Relaxed structures from a DFT study of gaseous BCl3(NMe3); name: trichloro(trimethylamine)boron

They can include metastable forms and fragments. An ion may have rearranged or come apart. Learned potentials proposed many of the starting structures.

The neutral form of BCl3(NMe3) (1 B, 3 C, 3 Cl, 9 H and 1 N atoms, singlet), relaxed in ωB97X-D3(BJ):
17
pbc="F F F"
B 1.116 0.065 -1.138
Cl 2.139 1.559 -0.838
Cl 2.128 -1.462 -1.022
Cl 0.261 0.168 -2.759
C -0.905 -1.201 -0.148
N -0.039 -0.002 0.039
C 0.596 -0.084 1.387
C -0.899 1.215 -0.005
H -1.384 -1.144 -1.131
H -0.284 -2.101 -0.099
H -1.665 -1.218 0.646
H 1.221 0.802 1.54
H -0.195 -0.13 2.149
H 1.22 -0.982 1.432
H -1.655 1.144 0.79
H -0.272 2.1 0.143
H -1.383 1.273 -0.986

The cation of BCl3(NMe3) (1 B, 3 C, 3 Cl, 9 H and 1 N atoms, charge +1, doublet), relaxed in ωB97X-D3(BJ):
17
pbc="F F F"
B 2.939 -0.768 1.256
Cl 2.651 0.953 1.349
Cl 1.696 -1.784 0.539
Cl 4.393 -1.459 1.843
C -1.515 -0.97 -0.885
N -0.894 0.231 -0.379
C -0.038 1.014 -1.239
C -1.142 0.66 0.976
H -2.602 -0.787 -0.98
H -1.095 -1.236 -1.862
H -1.369 -1.786 -0.16
H 0.848 0.405 -1.49
H 0.273 1.935 -0.734
H -0.577 1.238 -2.174
H -0.173 0.721 1.501
H -1.814 -0.041 1.485
H -1.58 1.673 0.955

The anion of BCl3(NMe3) (1 B, 3 C, 3 Cl, 9 H and 1 N atoms, charge -1, doublet), relaxed in ωB97X-D3(BJ):
17
pbc="F F F"
B 2.861 0.649 2.203
Cl 2.099 2.114 1.374
Cl 1.782 -0.042 3.534
Cl 3.386 -0.648 0.99
C -2.07 -0.082 -1.115
N -0.768 -0.624 -0.785
C 0.291 0.116 -1.458
C -0.554 -0.639 0.658
H -2.193 0.976 -0.786
H -2.231 -0.119 -2.206
H -2.861 -0.68 -0.633
H 0.167 0.031 -2.552
H 1.271 -0.297 -1.177
H 0.298 1.192 -1.183
H 0.435 -1.059 0.889
H -1.322 -1.265 1.141
H -0.589 0.376 1.106
